Relaxed structures: Pnma Sb2Se3(100) on Pm-3m SrTiO3(100)

1 cell of Sb2Se3(100) on 3 of SrTiO3(100), with [010] along [010]; the film is strained by +0.6% and −2.2% in the plane and +0.9% along its normal. The learned potential PET-MAD placed the film on the substrate, for up to three pairs of terminations. DFT then relaxed up to 6 Å on each side of the interface, with the rest of the substrate held and the rest of the film rigid, and the same atoms of each slab alone.

The interface (45 O, 16 Sb, 24 Se, 15 Sr and 15 Ti atoms), relaxed in r2SCAN+rVV10:
115
Lattice="3.902 0 0 0 11.7059 0 0 0 57.6" pbc="T T F"
O 1.989 0.035 7.17
O 0.046 1.98 7.176
O 1.989 3.937 7.17
O 0.046 5.881 7.176
O 1.989 7.839 7.17
O 0.046 9.783 7.176
Ti 1.89 1.905 7.263
Ti 1.89 5.806 7.263
Ti 1.89 9.708 7.263
Sr 3.867 3.886 9.004
Sr 3.867 7.787 9.004
Sr 3.867 11.69 9.004
O 1.97 1.957 9.104
O 1.97 5.859 9.104
O 1.97 9.761 9.104
O 1.979 0.001 11.055
Ti 1.908 1.948 11.072
O 0.022 1.952 11.054
O 1.979 3.902 11.055
Ti 1.908 5.85 11.072
O 0.022 5.854 11.054
O 1.979 7.804 11.055
O 0.022 9.756 11.054
Ti 1.908 9.752 11.072
Sr 0 0 12.993
O 1.951 1.951 12.993
Sr 0 3.902 12.993
O 1.951 5.853 12.993
Sr 0 7.804 12.993
O 1.951 9.755 12.993
O 1.951 0 14.945
O 0 1.951 14.945
Ti 1.951 1.951 14.945
O 1.951 3.902 14.945
O 0 5.853 14.945
Ti 1.951 5.853 14.945
O 1.951 7.804 14.945
O 0 9.755 14.945
Ti 1.951 9.755 14.945
Sr 0 0 16.895
O 1.951 1.951 16.895
Sr 0 3.902 16.895
O 1.951 5.853 16.895
Sr 0 7.804 16.895
O 1.951 9.755 16.895
O 1.951 0 18.846
O 0 1.951 18.846
Ti 1.951 1.951 18.846
O 1.951 3.902 18.846
O 0 5.853 18.846
Ti 1.951 5.853 18.846
O 1.951 7.804 18.846
O 0 9.755 18.846
Ti 1.951 9.755 18.846
Sr 3.901 11.697 20.749
O 1.951 1.969 20.776
Sr 3.901 3.898 20.752
O 1.952 5.844 20.798
Sr 3.901 7.812 20.754
O 1.951 9.748 20.776
O 0 1.949 22.724
O 1.952 7.806 22.726
O 0.001 9.754 22.744
O 1.952 11.697 22.705
Ti 1.949 1.928 22.78
O 1.951 3.907 22.79
O 0.001 5.849 22.771
Ti 1.949 5.859 22.8
Ti 1.949 9.758 22.794
Sr 3.9 0.008 24.53
Sr 3.899 3.849 24.474
Sr 3.9 7.823 24.498
O 1.952 1.875 24.658
O 1.953 5.947 24.729
O 1.952 9.76 24.691
Se 1.944 4.051 27.134
Se 3.895 0.972 27.92
Sb 3.893 5.881 27.896
Se 1.944 7.796 29.014
Sb 1.944 2.303 29.142
Sb 3.894 10.128 30.061
Se 3.894 4.813 30.249
Se 1.943 11.535 31.201
Sb 1.943 6.704 31.393
Se 3.894 8.561 32.195
Se 1.943 2.721 33.124
Sb 3.895 0.902 33.927
Se 3.895 5.707 34.109
Se 1.945 10.647 35.026
Sb 1.945 4.297 35.288
Sb 3.894 8.31 36.041
Se 3.893 1.974 36.302
Se 1.944 6.933 37.236
Sb 1.945 0.001 37.411
Se 3.894 9.893 38.208
Se 1.944 4.047 39.17
Sb 3.896 5.864 39.977
Se 3.892 1.062 40.157
Se 1.942 7.826 41.081
Sb 1.94 2.466 41.331
Sb 3.894 10.157 42.098
Se 3.894 4.789 42.354
Se 1.942 11.546 43.279
Sb 1.941 6.758 43.459
Se 3.893 8.576 44.26
Se 1.943 2.721 45.226
Sb 3.892 0.873 46.067
Se 3.891 5.725 46.283
Se 1.95 10.657 47.16
Sb 1.94 4.224 47.395
Sb 3.895 8.068 48.344
Se 3.897 2.009 48.393
Sb 1.944 11.624 49.544
Se 1.944 6.809 49.607
Se 3.896 9.898 50.419

The strained slab of Pnma Sb2Se3(100) alone (16 Sb and 24 Se atoms), relaxed in r2SCAN+rVV10:
40
Lattice="3.902 0 0 0 11.7059 0 0 0 38.4" pbc="T T F"
Se 1.947 4.065 7.525
Se 3.897 0.991 8.317
Sb 3.897 5.788 8.387
Se 1.946 7.872 9.532
Sb 1.946 2.238 9.588
Sb 3.896 10.11 10.518
Se 3.897 4.839 10.771
Se 1.946 11.613 11.614
Sb 1.945 6.763 11.868
Se 3.897 8.634 12.698
Se 1.943 2.739 13.608
Sb 3.896 0.92 14.411
Se 3.896 5.725 14.593
Se 1.946 10.665 15.51
Sb 1.946 4.315 15.772
Sb 3.894 8.328 16.525
Se 3.894 1.992 16.786
Se 1.945 6.951 17.721
Sb 1.946 0.019 17.895
Se 3.894 9.911 18.692
Se 1.945 4.065 19.655
Sb 3.896 5.882 20.461
Se 3.892 1.08 20.641
Se 1.943 7.844 21.565
Sb 1.941 2.484 21.815
Sb 3.895 10.175 22.582
Se 3.895 4.807 22.838
Se 1.942 11.564 23.763
Sb 1.941 6.776 23.943
Se 3.893 8.594 24.744
Se 1.943 2.739 25.71
Sb 3.893 0.891 26.551
Se 3.892 5.743 26.767
Se 1.951 10.675 27.644
Sb 1.941 4.242 27.879
Sb 3.895 8.086 28.828
Se 3.898 2.027 28.877
Sb 1.945 11.642 30.028
Se 1.945 6.827 30.091
Se 3.897 9.916 30.903

The interface (45 O, 16 Sb, 24 Se, 15 Sr and 15 Ti atoms), relaxed in r2SCAN+rVV10:
115
Lattice="3.902 0 0 0 11.7059 0 0 0 57.6" pbc="T T F"
O 1.948 1.948 7.197
O 1.948 5.85 7.197
O 1.948 9.752 7.197
Sr 0.004 0.002 7.406
Sr 0.004 3.904 7.406
Sr 0.004 7.806 7.406
O 3.901 1.949 9.143
Ti 1.952 1.952 9.098
O 1.95 3.9 9.142
Ti 1.952 5.854 9.098
O 3.901 5.851 9.143
O 1.95 7.802 9.142
Ti 1.952 9.756 9.098
O 3.901 9.753 9.143
O 1.95 11.704 9.142
O 1.95 1.949 11.109
O 1.95 5.851 11.109
O 1.95 9.753 11.109
Sr 0.002 0.001 11.151
Sr 0.002 3.903 11.151
Sr 0.002 7.805 11.151
O 1.951 0 13.044
O 0 1.951 13.044
Ti 1.951 1.951 13.044
O 1.951 3.902 13.044
O 0 5.853 13.044
Ti 1.951 5.853 13.044
O 1.951 7.804 13.044
O 0 9.755 13.044
Ti 1.951 9.755 13.044
Sr 0 0 14.995
O 1.951 1.951 14.995
Sr 0 3.902 14.995
O 1.951 5.853 14.995
Sr 0 7.804 14.995
O 1.951 9.755 14.995
O 1.951 0 16.946
O 0 1.951 16.946
Ti 1.951 1.951 16.946
O 1.951 3.902 16.946
O 0 5.853 16.946
Ti 1.951 5.853 16.946
O 1.951 7.804 16.946
O 0 9.755 16.946
Ti 1.951 9.755 16.946
Sr 0 0 18.897
O 1.951 1.951 18.897
Sr 0 3.902 18.897
O 1.951 5.853 18.897
Sr 0 7.804 18.897
O 1.951 9.755 18.897
Ti 1.923 1.935 20.838
O 0.014 1.956 20.827
O 1.965 3.919 20.823
Ti 1.928 5.828 20.818
O 0.01 5.863 20.849
O 1.963 7.805 20.831
Ti 1.933 9.73 20.815
O 0.009 9.758 20.833
O 1.963 0 20.863
O 1.976 2.019 22.777
O 1.957 5.856 22.814
O 1.955 9.714 22.789
Sr 3.873 3.874 22.904
Sr 3.897 7.772 22.893
Sr 3.884 11.682 22.872
O 1.954 0.018 24.645
Ti 1.98 9.687 24.619
Ti 1.872 1.866 24.659
O 0.035 1.977 24.667
Ti 1.904 5.809 24.65
O 3.895 9.778 24.695
O 1.973 3.957 24.798
O 0.023 5.887 24.754
O 1.959 7.836 24.756
Se 2.028 1.865 27.338
Sb 0.077 3.631 27.736
Se 0.078 10.598 28.009
Se 2.026 5.834 29.044
Sb 2.028 11.536 29.527
Sb 0.076 7.831 29.995
Se 0.073 2.843 30.229
Se 2.026 9.376 31.219
Sb 2.025 4.595 31.357
Se 0.074 6.5 32.224
Se 2.025 0.646 33.125
Sb 0.075 10.533 33.928
Se 0.075 3.632 34.11
Se 2.027 8.571 35.027
Sb 2.027 2.222 35.289
Sb 0.074 6.235 36.042
Se 0.073 11.605 36.303
Se 2.026 4.858 37.238
Sb 2.027 9.632 37.412
Se 0.074 7.818 38.209
Se 2.026 1.972 39.172
Sb 0.075 3.789 39.978
Se 0.072 10.693 40.158
Se 2.024 5.75 41.082
Sb 2.022 0.39 41.332
Sb 0.074 8.082 42.099
Se 0.074 2.713 42.355
Se 2.024 9.471 43.28
Sb 2.023 4.683 43.46
Se 0.072 6.5 44.261
Se 2.025 0.646 45.227
Sb 0.072 10.504 46.068
Se 0.071 3.65 46.284
Se 2.032 8.582 47.161
Sb 2.022 2.149 47.396
Sb 0.075 5.993 48.345
Se 0.077 11.64 48.394
Sb 2.026 9.549 49.545
Se 2.026 4.733 49.608
Se 0.076 7.823 50.42
